Relaxed structures from a DFT study of an adatom of Ti on free-standing monolayer PdS2 (pentagonal)

They can include metastable forms and reference structures, such as a clean host or a free molecule. Learned potentials proposed many of the starting structures, and made any amorphous part.

A slab (Pd24S48Ti), relaxed in rev-vdW-DF2:
73
Lattice="16.3053 11.1023 0 -16.3053 11.1023 0 0 0 17" pbc="T T F"
S 13.338 9.629 6.881
S -13.513 9.533 6.974
S -1.248 1.141 7.087
S 9.75 6.831 7.118
S -12.021 12.329 7.078
S 9.636 12.384 7.143
S -8.125 15.129 7.125
S -6.579 6.813 7.248
S -8.161 9.552 7.224
S 8.056 9.571 7.153
S -6.527 12.37 7.205
S 8.083 15.142 7.24
S 2.645 3.927 7.288
S -2.716 3.999 7.276
S -1.123 6.753 7.328
S 4.252 6.763 7.257
S -2.698 9.591 7.332
S 2.657 9.541 7.353
S 4.247 12.34 7.357
S -1.074 12.395 7.44
S -2.579 15.251 7.418
S 2.652 15.119 7.505
S 4.235 17.831 7.511
Pd 12.841 11.783 7.659
Pd 4.848 3.368 7.812
Pd 7.598 6.165 7.802
Pd 10.219 8.991 7.8
Pd -8.704 11.736 7.795
Pd 10.248 14.527 7.844
Pd -5.955 14.555 7.812
Pd -0.593 3.242 7.945
Pd -8.729 6.189 7.945
Pd -3.288 6.163 7.932
Pd -11.431 8.914 7.9
Pd 4.828 8.918 7.928
Pd -6.002 8.969 7.901
Pd 7.517 11.727 7.855
Pd 2.119 6.095 7.96
Pd -0.572 8.918 8.023
Pd -14.064 11.605 7.979
Pd -3.255 11.771 7.961
Pd 4.847 14.486 8.034
Pd -3.174 17.428 7.992
S -0.814 18.227 7.987
Pd 2.123 11.694 8.08
Pd -0.524 14.549 8.225
Pd -1.114 21.283 8.163
S 12.413 8.492 8.402
S -10.877 11.124 8.397
S -9.273 13.888 8.412
S -5.364 16.736 8.409
S -3.916 2.776 8.511
S 5.449 5.516 8.482
S -5.464 5.56 8.545
S 7.007 8.31 8.497
S -5.434 11.142 8.543
S 10.736 11.165 8.464
Pd 2.236 17.189 8.538
Ti 1.174 19.909 8.456
S 1.58 2.65 8.633
S -0.025 5.438 8.591
S -3.862 8.334 8.587
S -9.281 8.364 8.593
S 5.405 11.075 8.603
S 7.02 13.874 8.58
S -3.836 13.955 8.56
S 1.576 8.262 8.659
S -0.026 11.074 8.732
S 5.483 16.632 8.715
S 1.615 13.839 8.833
S 0.039 16.632 9.147
S -15.66 10.772 9.525
S 2.177 18.926 10.119

A slab (Pd60S120Ti), relaxed in r2SCAN+rVV10:
181
Lattice="32.4444 0 0 0 27.6292 0 0 0 17" pbc="T T F"
S 9.656 1.203 6.947
S 15.068 1.23 6.888
S 20.475 1.253 6.92
S 13.469 3.987 6.894
S 18.882 4.012 6.896
S 15.069 6.763 6.901
S 20.491 6.788 6.938
S 13.476 9.516 6.935
S 18.908 9.54 6.928
S 15.08 12.288 6.935
S 18.93 15.061 6.946
S 15.09 17.806 6.939
S 18.932 20.58 6.932
S 15.084 23.328 6.909
S 20.514 23.351 6.926
S 13.477 26.084 6.91
S 18.892 26.108 6.899
S 29.502 26.158 6.885
S 4.216 1.193 7.024
S 25.838 1.281 7.004
S 8.052 3.973 6.982
S 24.283 4.038 6.994
S 9.64 6.745 6.997
S 20.517 12.311 6.972
S 13.489 15.037 6.968
S 20.532 17.831 6.964
S 13.492 20.558 6.956
S 24.389 20.609 7.049
S 9.658 23.302 7.037
S 25.962 23.393 7.045
S 2.728 26.044 6.972
S 8.05 26.039 7.041
S 24.274 26.129 6.98
S 31.207 1.127 7.095
S 25.91 6.792 7.098
S 8.047 9.493 7.098
S 24.335 9.556 7.074
S 9.651 12.265 7.072
S 24.368 15.085 7.091
S 9.663 17.785 7.092
S 29.737 3.974 7.238
S 4.209 6.706 7.225
S 25.945 12.321 7.158
S 8.064 15.016 7.153
S 25.975 17.867 7.154
S 8.066 20.54 7.165
S 2.592 3.896 7.271
S 31.321 6.703 7.308
S 2.645 9.473 7.309
S 29.743 9.518 7.275
S 4.249 12.251 7.282
S 31.339 12.281 7.322
S 29.773 15.096 7.31
S 2.676 15.028 7.355
S 4.266 17.791 7.351
S 31.397 17.879 7.429
S 29.895 20.726 7.434
Pd 18.325 0.632 7.54
Pd 15.622 3.385 7.534
S 2.661 20.559 7.504
S 4.221 23.24 7.485
Pd 15.633 25.485 7.544
Pd 7.518 0.586 7.623
Pd 12.927 0.61 7.553
Pd 23.694 0.656 7.611
Pd 28.989 0.684 7.629
Pd 10.216 3.361 7.586
Pd 21.019 3.409 7.578
Pd 12.925 6.136 7.561
Pd 18.333 6.162 7.55
Pd 15.634 8.913 7.558
Pd 21.046 8.935 7.613
Pd 12.94 11.662 7.611
Pd 18.355 11.688 7.579
Pd 15.651 14.438 7.581
Pd 21.072 14.463 7.629
Pd 12.953 17.187 7.629
Pd 18.371 17.211 7.583
Pd 15.655 19.962 7.571
Pd 21.082 19.988 7.604
Pd 12.947 22.713 7.596
Pd 18.36 22.732 7.559
Pd 10.226 25.463 7.632
Pd 21.03 25.506 7.584
Pd 4.786 3.323 7.749
Pd 26.407 3.422 7.701
Pd 7.512 6.106 7.698
Pd 23.735 6.18 7.662
Pd 10.221 8.888 7.657
Pd 23.77 11.706 7.711
Pd 10.239 14.413 7.709
Pd 23.798 17.242 7.706
Pd 10.246 19.94 7.707
Pd 23.793 22.755 7.652
Pd 26.396 25.55 7.721
Pd 26.457 8.931 7.789
Pd 7.527 11.636 7.793
Pd 26.49 14.476 7.819
Pd 7.546 17.165 7.836
Pd 26.537 20.039 7.767
Pd 7.549 22.697 7.82
Pd 4.831 25.421 7.833
Pd 31.84 3.225 7.935
Pd 2.087 6.06 7.936
Pd 29.152 6.129 7.87
Pd 4.811 8.857 7.865
Pd 29.175 11.684 7.902
Pd 4.838 14.4 7.927
Pd 29.219 17.265 7.933
Pd 2.203 0.491 7.967
Pd 31.866 8.865 7.967
Pd 2.118 11.632 7.975
Pd 31.888 14.435 8.001
Pd 4.859 19.926 8.008
Pd 29.291 22.892 8.005
S 31.642 23.663 8.035
Pd 2.144 17.17 8.069
S 16.18 0.013 8.183
S 21.549 0.035 8.246
S 12.375 2.761 8.199
S 17.768 2.783 8.183
S 10.789 5.509 8.239
S 16.183 5.538 8.184
S 21.57 5.559 8.246
S 12.387 8.28 8.236
S 17.782 8.31 8.204
S 16.203 11.063 8.21
S 17.801 13.837 8.225
S 16.22 16.591 8.219
S 17.808 19.362 8.218
Pd 31.943 20.014 8.223
S 16.211 22.119 8.199
S 21.625 22.145 8.236
S 12.393 24.87 8.232
S 17.784 24.885 8.191
Pd 31.326 26.726 8.183
S 10.789 27.626 8.233
S 6.971 2.727 8.275
S 23.151 2.805 8.263
S 23.175 8.326 8.318
S 10.81 11.033 8.308
S 21.6 11.085 8.281
S 12.407 13.809 8.284
S 23.202 13.86 8.337
S 10.826 16.565 8.338
S 21.627 16.619 8.276
S 12.416 19.341 8.283
S 23.222 19.397 8.305
S 10.82 22.102 8.305
S 23.17 24.906 8.269
S 5.377 27.624 8.297
S 26.868 0.093 8.375
S 28.519 2.778 8.439
S 5.391 5.46 8.421
S 26.964 5.545 8.414
S 6.986 8.244 8.41
S 27.102 22.213 8.361
S 6.999 24.873 8.439
S 28.564 25.052 8.386
S 28.576 8.287 8.506
S 5.405 11.005 8.51
S 27.004 11.079 8.475
S 7.008 13.783 8.484
S 28.61 13.848 8.535
S 27.041 16.639 8.476
S 7.036 19.314 8.523
S 28.639 19.439 8.533
Pd 2.249 22.617 8.539
Ti 1.166 25.331 8.495
S 1.56 2.636 8.616
S 32.397 5.414 8.577
S 1.561 8.227 8.609
S 32.415 11.025 8.619
S 1.584 13.788 8.646
S 5.429 16.546 8.573
S 32.437 16.574 8.705
S 5.488 22.067 8.657
S 1.634 19.301 8.818
S 0.057 22.074 9.157
S 0.638 27.3 9.54
S 2.218 24.345 10.115

A slab (Pd24S48Ti, charge -1, net moment 1 μB), relaxed in r2SCAN+rVV10:
73
Lattice="16.2222 11.0517 0 -16.2222 11.0517 0 0 0 17" pbc="T T F"
S 13.117 9.669 6.62
S -1.336 1.203 6.847
S 9.71 6.809 7.046
S -13.428 9.376 7.096
S 7.969 9.556 7.114
S -11.928 12.234 7.064
S 9.54 12.367 7.146
S -8.052 15.06 7.108
S 2.644 3.903 7.178
S -2.759 4.019 7.202
S 4.24 6.74 7.199
S -1.132 6.738 7.281
S -6.475 12.323 7.267
S -6.573 6.801 7.383
S -8.131 9.501 7.377
S 2.64 9.504 7.376
S -2.69 9.572 7.388
S 8 15.098 7.385
Pd 12.726 11.766 7.545
S -1.03 12.337 7.541
S 4.223 12.303 7.523
S -2.429 15.244 7.541
Pd 4.83 3.347 7.743
Pd 7.573 6.142 7.744
Pd 10.139 8.974 7.692
S -0.849 18.713 7.709
Pd -1.091 21.108 7.676
Pd -0.629 3.26 7.751
Pd -5.877 14.521 7.791
S 2.632 15.029 7.827
S 4.169 17.737 7.839
Pd 2.111 6.056 7.871
Pd -3.28 6.155 7.928
Pd 4.8 8.871 7.924
Pd -13.998 11.529 7.87
Pd -8.649 11.694 7.86
Pd 7.46 11.685 7.901
Pd 10.178 14.482 7.882
Pd -3.101 17.46 7.936
Pd -5.967 8.948 8.004
Pd -0.57 8.869 8.026
Pd -3.213 11.747 8.01
Pd -8.697 6.174 8.13
Pd -11.371 8.869 8.089
S 12.336 8.537 8.207
Pd 2.118 11.613 8.207
Pd 4.83 14.415 8.266
S -5.277 16.715 8.314
S 1.52 2.616 8.427
S 5.422 5.492 8.397
S 6.979 8.27 8.441
S -10.824 11.098 8.441
S 10.66 11.128 8.39
S -9.218 13.854 8.381
S -3.885 2.78 8.454
S -0.03 5.402 8.48
Pd -0.461 14.436 8.462
S -5.423 5.54 8.599
S 1.569 8.19 8.615
S -3.822 8.314 8.631
S -5.385 11.128 8.595
S -3.769 13.955 8.56
Ti 1.121 19.721 8.566
S 5.381 10.995 8.677
S 7.01 13.799 8.715
S -9.22 8.352 8.775
S -0.033 10.982 8.801
Pd 2.176 17.046 8.9
S 5.466 16.55 8.961
S 1.638 13.689 9.094
S -15.752 10.754 9.22
S 0.057 16.406 9.491
S 1.99 18.858 10.38

A slab (Pd24S48Ti, charge -1, net moment 1 μB), relaxed in rev-vdW-DF2:
73
Lattice="16.3053 11.1023 0 -16.3053 11.1023 0 0 0 17" pbc="T T F"
S 13.185 9.711 6.667
S -1.345 1.202 6.879
S -13.486 9.432 7.044
S -11.996 12.298 7.038
S 9.755 6.848 7.061
S 8.018 9.601 7.137
S -8.094 15.137 7.09
S 2.657 3.923 7.185
S -2.765 4.031 7.221
S 4.257 6.773 7.208
S -6.51 12.383 7.222
S 9.594 12.419 7.174
S -1.136 6.767 7.287
S -8.164 9.546 7.323
S -6.6 6.829 7.351
S 2.657 9.548 7.376
S -2.695 9.614 7.364
S 8.054 15.161 7.369
S -1.039 12.396 7.507
S 4.242 12.36 7.502
S -2.449 15.316 7.496
Pd 12.795 11.814 7.593
Pd 4.854 3.361 7.74
Pd 10.191 9.013 7.737
S -0.859 18.79 7.717
Pd -1.099 21.196 7.724
Pd -0.627 3.269 7.781
Pd 7.61 6.169 7.757
Pd -8.691 11.746 7.823
Pd -5.91 14.585 7.773
S 2.653 15.106 7.763
S 4.197 17.821 7.766
Pd 2.122 6.082 7.891
Pd -3.294 6.182 7.935
Pd 4.823 8.911 7.939
Pd -14.067 11.576 7.862
Pd 7.499 11.737 7.921
Pd 10.235 14.546 7.901
Pd -3.123 17.53 7.941
Pd -11.421 8.91 8.037
Pd -0.571 8.91 8.028
Pd -5.994 8.988 7.973
Pd -3.23 11.799 7.984
Pd -8.736 6.201 8.098
Pd 2.127 11.672 8.194
Pd 4.854 14.485 8.236
S 12.394 8.563 8.267
S -5.305 16.777 8.336
S 5.453 5.508 8.416
S -10.871 11.143 8.418
S 10.72 11.173 8.446
S -9.266 13.908 8.372
Pd -0.468 14.512 8.413
S 1.531 2.617 8.455
S -3.906 2.792 8.499
S -0.025 5.422 8.512
S 7.009 8.302 8.474
S -3.793 14.009 8.542
Ti 1.147 19.82 8.521
S -5.448 5.568 8.607
S 1.574 8.227 8.638
S -3.846 8.352 8.626
S -5.412 11.175 8.57
S -9.267 8.387 8.738
S 5.406 11.047 8.69
S 7.038 13.865 8.721
S -0.033 11.039 8.796
Pd 2.191 17.142 8.821
S 5.496 16.63 8.923
S 1.638 13.77 9.058
S -15.804 10.79 9.246
S 0.054 16.515 9.408
S 2.017 18.946 10.333

A slab (Pd60S120Ti, charge -1, net moment 1 μB), relaxed in r2SCAN+rVV10:
181
Lattice="32.4444 0 0 0 27.6292 0 0 0 17" pbc="T T F"
S 29.345 26.25 6.591
S 31.109 1.187 6.833
S 24.211 26.164 6.949
S 25.781 1.317 6.952
S 24.236 4.071 7.019
S 25.956 23.408 6.986
S 4.252 1.13 7.094
S 20.44 1.268 7.071
S 8.065 3.937 7.147
S 18.851 4.025 7.086
S 29.679 4.01 7.1
S 15.062 6.764 7.14
S 20.467 6.806 7.092
S 25.883 6.82 7.103
S 18.893 9.553 7.11
S 24.316 9.584 7.129
S 20.508 12.331 7.123
S 18.929 15.077 7.128
S 24.378 15.117 7.148
S 20.53 17.851 7.113
S 18.93 20.595 7.128
S 24.414 20.64 7.087
S 20.496 23.364 7.072
S 2.774 25.911 7.144
S 18.861 26.121 7.094
S 9.661 1.174 7.22
S 15.053 1.227 7.166
S 2.602 3.866 7.187
S 13.46 3.977 7.155
S 4.225 6.689 7.199
S 9.653 6.729 7.172
S 31.304 6.717 7.195
S 8.063 9.479 7.225
S 13.477 9.513 7.16
S 29.728 9.54 7.221
S 15.081 12.296 7.166
S 25.941 12.351 7.19
S 13.494 15.04 7.224
S 15.09 17.816 7.203
S 25.997 17.904 7.176
S 15.073 23.331 7.202
S 13.465 26.077 7.227
S 2.657 9.465 7.27
S 4.273 12.25 7.344
S 9.666 12.266 7.271
S 31.347 12.288 7.283
S 29.8 15.126 7.319
S 13.491 20.559 7.268
S 8.081 15.013 7.383
S 9.673 17.789 7.399
S 9.652 23.288 7.404
S 8.05 25.999 7.377
Pd 28.932 0.725 7.485
S 2.708 15.023 7.453
S 31.454 17.885 7.509
S 8.072 20.528 7.534
S 30.053 20.806 7.527
Pd 23.663 0.687 7.634
S 4.294 17.794 7.628
Pd 26.36 25.581 7.609
Pd 31.788 3.25 7.726
Pd 21.004 3.427 7.712
Pd 26.378 3.449 7.66
Pd 23.723 6.207 7.723
Pd 21.103 20.009 7.731
Pd 26.593 20.086 7.745
Pd 23.809 22.782 7.682
S 31.576 24.231 7.72
Pd 21.02 25.521 7.709
Pd 31.344 26.626 7.679
Pd 18.311 0.645 7.752
Pd 4.771 3.293 7.783
Pd 10.211 3.346 7.822
Pd 15.616 3.388 7.789
Pd 2.08 6.037 7.842
Pd 7.506 6.083 7.807
Pd 12.919 6.131 7.797
Pd 18.324 6.175 7.75
Pd 29.137 6.152 7.789
Pd 10.221 8.876 7.839
Pd 15.635 8.918 7.783
Pd 21.044 8.955 7.751
Pd 26.451 8.955 7.793
Pd 12.943 11.657 7.839
Pd 18.359 11.702 7.77
Pd 23.776 11.735 7.784
Pd 15.662 14.444 7.815
Pd 21.086 14.485 7.762
Pd 26.509 14.508 7.84
Pd 18.384 17.225 7.782
Pd 23.824 17.276 7.769
Pd 15.667 19.967 7.839
Pd 18.365 22.743 7.771
Pd 15.632 25.488 7.825
Pd 2.186 0.439 7.901
Pd 7.512 0.562 7.867
Pd 12.92 0.606 7.853
Pd 4.805 8.836 7.881
Pd 31.855 8.864 7.882
Pd 7.531 11.615 7.934
Pd 29.183 11.702 7.874
Pd 12.963 17.183 7.911
Pd 29.261 17.301 7.939
S 2.688 20.521 7.886
Pd 12.949 22.71 7.925
Pd 29.35 23.017 7.93
S 4.195 23.204 7.881
Pd 2.125 11.614 7.97
Pd 10.249 14.405 7.95
Pd 31.901 14.423 8.014
Pd 10.258 19.932 8.047
Pd 10.229 25.451 7.976
Pd 4.851 14.377 8.071
Pd 7.559 17.143 8.122
Pd 4.835 25.391 8.124
Pd 7.546 22.679 8.197
S 28.544 25.143 8.182
S 26.841 0.116 8.285
S 23.156 2.83 8.326
S 28.51 2.806 8.342
Pd 2.161 17.131 8.257
S 21.662 22.166 8.342
S 27.174 22.274 8.286
S 23.19 24.937 8.299
S 21.553 0.05 8.362
S 1.473 2.59 8.44
S 6.931 2.719 8.425
S 17.774 2.797 8.406
S 5.353 5.443 8.444
S 32.377 5.401 8.441
S 16.185 5.545 8.42
S 21.578 5.575 8.368
S 26.967 5.56 8.381
S 17.79 8.325 8.41
S 23.189 8.352 8.404
S 16.215 11.069 8.428
S 21.621 11.105 8.405
S 17.823 13.85 8.427
S 23.233 13.892 8.418
S 21.667 16.642 8.39
S 17.836 19.372 8.436
S 23.269 19.432 8.37
Pd 4.879 19.9 8.37
S 17.799 24.894 8.42
S 16.185 0.019 8.451
S 12.364 2.764 8.473
S 10.773 5.505 8.451
S 1.541 8.197 8.521
S 6.958 8.219 8.493
S 12.379 8.277 8.456
S 28.581 8.306 8.464
S 10.805 11.02 8.509
S 27.021 11.098 8.478
S 12.415 13.797 8.529
S 28.631 13.869 8.529
S 16.244 16.595 8.455
S 27.08 16.677 8.481
S 28.7 19.503 8.508
Pd 32.01 19.97 8.461
S 16.232 22.122 8.465
S 5.348 27.62 8.481
S 10.783 27.626 8.542
S 5.387 10.974 8.577
S 32.41 11.008 8.568
S 10.838 16.547 8.618
S 12.433 19.328 8.598
S 12.401 24.866 8.569
Ti 1.096 25.221 8.609
S 7.005 13.744 8.664
S 1.582 13.751 8.68
S 10.831 22.091 8.659
S 5.434 16.496 8.814
S 32.427 16.532 8.789
S 6.991 24.863 8.796
S 7.055 19.273 8.874
Pd 2.197 22.544 8.936
S 5.485 22.043 9.044
S 1.652 19.201 9.132
S 0.434 27.305 9.256
S 0.073 21.925 9.512
S 1.989 24.359 10.409

A slab (Pd24S48Ti, charge -2), relaxed in rev-vdW-DF2:
73
Lattice="16.3053 11.1023 0 -16.3053 11.1023 0 0 0 17" pbc="T T F"
S 13.202 9.727 6.489
S -1.334 1.237 6.718
S 9.774 6.834 7.013
S -11.996 12.27 7.047
S 2.659 3.916 7.125
S -2.77 4.06 7.11
S 8.013 9.609 7.075
S 9.566 12.44 7.101
S -8.074 15.128 7.069
S -1.135 6.782 7.243
S 4.257 6.78 7.163
S -13.506 9.371 7.171
S -6.503 12.375 7.262
S -6.622 6.841 7.389
S -8.173 9.541 7.407
S -2.689 9.629 7.399
S 2.657 9.561 7.395
Pd 12.802 11.834 7.42
S 8.027 15.176 7.417
Pd -1.078 21.217 7.533
Pd 10.202 9.02 7.627
S -1.027 12.393 7.596
S 4.224 12.388 7.607
S -2.375 15.325 7.648
Pd -0.636 3.288 7.665
Pd 4.852 3.354 7.699
Pd 7.622 6.167 7.704
S -0.871 18.827 7.677
Pd 2.124 6.076 7.841
Pd -5.894 14.584 7.782
Pd -3.293 6.187 7.89
Pd 4.828 8.91 7.918
Pd -14.078 11.562 7.851
Pd -8.691 11.747 7.863
Pd 7.499 11.737 7.902
Pd 10.229 14.552 7.85
Pd -0.566 8.901 8.039
Pd -5.993 8.989 8.022
Pd -3.225 11.801 8.044
S 2.643 15.11 8.001
Pd -3.081 17.571 7.952
S 4.155 17.822 7.981
S 12.42 8.607 8.122
Pd -8.742 6.204 8.188
Pd -11.427 8.907 8.159
S 10.748 11.179 8.306
Pd 2.128 11.661 8.294
S -5.277 16.789 8.308
S 1.503 2.611 8.374
S -3.896 2.787 8.367
S -0.027 5.417 8.447
S 5.46 5.507 8.355
S 7.024 8.3 8.415
S -9.27 13.92 8.354
Pd 4.859 14.487 8.388
S -10.874 11.153 8.462
S -5.434 5.556 8.586
S 1.581 8.205 8.626
S -3.838 8.342 8.637
S -5.411 11.176 8.621
S -3.793 14.017 8.599
Pd -0.454 14.448 8.612
Ti 1.058 19.766 8.621
S 5.425 11.029 8.707
S -9.264 8.392 8.844
S 7.062 13.846 8.771
S -0.038 11.005 8.868
S 5.514 16.631 9.076
Pd 2.164 17.132 9.067
S 0.429 21.902 9.168
S 1.643 13.719 9.251
S 0.062 16.417 9.683
S 1.882 18.984 10.511

A slab (Pd60S120Ti, charge -2), relaxed in r2SCAN+rVV10:
181
Lattice="32.4444 0 0 0 27.6292 0 0 0 17" pbc="T T F"
S 29.347 26.255 6.489
S 31.115 1.212 6.714
S 25.77 1.317 6.894
S 24.206 26.161 6.941
S 29.674 4.028 6.99
S 24.222 4.078 6.985
S 25.969 23.397 7.009
S 4.25 1.113 7.103
S 20.437 1.266 7.11
S 18.847 4.024 7.128
S 31.308 6.726 7.123
S 20.462 6.807 7.116
S 25.874 6.828 7.06
S 18.891 9.556 7.141
S 24.31 9.593 7.122
S 24.425 20.646 7.121
S 20.498 23.365 7.127
S 15.054 1.225 7.229
S 2.598 3.855 7.151
S 8.064 3.926 7.158
S 13.461 3.972 7.202
S 4.227 6.685 7.159
S 9.655 6.726 7.178
S 15.063 6.762 7.178
S 2.659 9.464 7.222
S 8.066 9.477 7.213
S 13.48 9.512 7.186
S 29.726 9.549 7.173
S 15.082 12.299 7.2
S 20.506 12.335 7.154
S 25.938 12.357 7.189
S 18.93 15.083 7.17
S 24.381 15.126 7.173
S 20.53 17.855 7.161
S 26.001 17.905 7.212
S 18.933 20.6 7.187
S 2.755 25.871 7.222
S 18.861 26.122 7.154
S 9.661 1.167 7.262
S 4.272 12.257 7.323
S 9.667 12.272 7.279
S 31.345 12.29 7.252
S 13.496 15.044 7.264
S 29.807 15.135 7.33
S 15.091 17.821 7.258
S 13.493 20.561 7.337
S 15.075 23.333 7.273
S 13.466 26.074 7.299
Pd 28.94 0.74 7.373
S 8.082 15.018 7.405
S 8.043 25.987 7.447
S 2.71 15.026 7.457
S 9.669 17.798 7.452
S 9.649 23.288 7.472
Pd 31.354 26.64 7.546
Pd 23.666 0.69 7.622
Pd 31.777 3.266 7.628
Pd 26.375 3.453 7.587
S 31.457 17.88 7.552
S 8.067 20.525 7.618
S 30.106 20.818 7.647
Pd 26.37 25.585 7.573
Pd 21.005 3.428 7.734
Pd 23.722 6.212 7.706
Pd 29.139 6.16 7.71
S 4.281 17.815 7.692
Pd 23.819 22.787 7.714
S 31.555 24.265 7.697
Pd 18.313 0.646 7.809
Pd 4.762 3.286 7.769
Pd 15.616 3.388 7.842
Pd 2.078 6.034 7.791
Pd 7.504 6.078 7.797
Pd 12.918 6.13 7.828
Pd 18.323 6.177 7.788
Pd 4.803 8.834 7.844
Pd 10.219 8.876 7.844
Pd 15.635 8.918 7.817
Pd 31.854 8.866 7.826
Pd 21.044 8.956 7.77
Pd 26.45 8.958 7.762
Pd 18.358 11.704 7.804
Pd 23.776 11.739 7.793
Pd 29.183 11.703 7.848
Pd 21.088 14.487 7.796
Pd 18.385 17.227 7.831
Pd 23.827 17.281 7.803
Pd 21.108 20.012 7.779
Pd 26.605 20.087 7.777
Pd 18.368 22.745 7.835
Pd 21.026 25.523 7.752
Pd 2.176 0.425 7.89
Pd 7.507 0.557 7.905
Pd 12.919 0.606 7.914
Pd 10.207 3.344 7.852
Pd 2.124 11.609 7.937
Pd 7.53 11.613 7.926
Pd 12.942 11.656 7.862
Pd 15.663 14.446 7.855
Pd 26.512 14.508 7.853
Pd 15.669 19.969 7.902
Pd 15.634 25.489 7.895
Pd 10.249 14.406 7.974
Pd 31.906 14.414 8.014
Pd 12.962 17.183 7.96
Pd 29.263 17.299 7.972
S 2.676 20.518 8.016
Pd 12.95 22.71 7.995
Pd 29.379 23.05 7.965
S 4.166 23.203 7.997
Pd 10.227 25.451 8.043
Pd 4.85 14.375 8.072
Pd 10.258 19.935 8.115
S 28.567 25.178 8.116
S 26.866 0.126 8.208
S 28.518 2.815 8.233
Pd 7.556 17.14 8.166
Pd 4.826 25.387 8.196
S 23.169 2.836 8.312
S 26.975 5.556 8.312
Pd 2.158 17.123 8.308
S 27.199 22.277 8.311
Pd 7.543 22.674 8.278
S 23.206 24.947 8.317
S 21.57 0.053 8.391
S 1.441 2.581 8.382
S 6.916 2.717 8.434
S 5.345 5.442 8.416
S 32.371 5.405 8.373
S 21.587 5.575 8.38
S 17.791 8.327 8.444
S 28.585 8.305 8.412
S 23.196 8.355 8.402
S 21.625 11.105 8.425
S 23.239 13.894 8.44
S 21.671 16.642 8.43
S 23.279 19.438 8.406
S 21.675 22.168 8.388
S 16.189 0.021 8.516
S 12.357 2.765 8.519
S 17.776 2.801 8.457
S 10.766 5.508 8.469
S 16.185 5.548 8.463
S 1.537 8.193 8.465
S 6.95 8.216 8.471
S 12.372 8.277 8.476
S 5.381 10.97 8.549
S 10.799 11.02 8.517
S 32.409 11.003 8.528
S 16.214 11.07 8.461
S 27.025 11.093 8.461
S 17.824 13.851 8.465
S 28.638 13.864 8.527
S 16.245 16.594 8.503
S 27.08 16.672 8.512
S 17.84 19.373 8.493
Pd 4.876 19.904 8.47
S 16.236 22.122 8.532
S 17.804 24.896 8.485
S 5.338 27.624 8.512
S 10.779 0.001 8.596
S 12.412 13.794 8.558
S 28.708 19.505 8.551
Pd 32.02 19.914 8.588
S 12.398 24.865 8.639
S 1.588 13.737 8.668
S 7.003 13.736 8.67
S 10.835 16.544 8.659
S 12.434 19.323 8.66
S 10.83 22.095 8.727
Ti 1.03 25.164 8.669
S 5.426 16.488 8.842
S 32.419 16.509 8.822
S 6.981 24.861 8.872
S 7.057 19.26 8.952
S 5.484 22.05 9.137
Pd 2.182 22.532 9.071
S 1.656 19.168 9.244
S 0.391 27.295 9.201
S 0.093 21.842 9.701
S 1.915 24.367 10.511
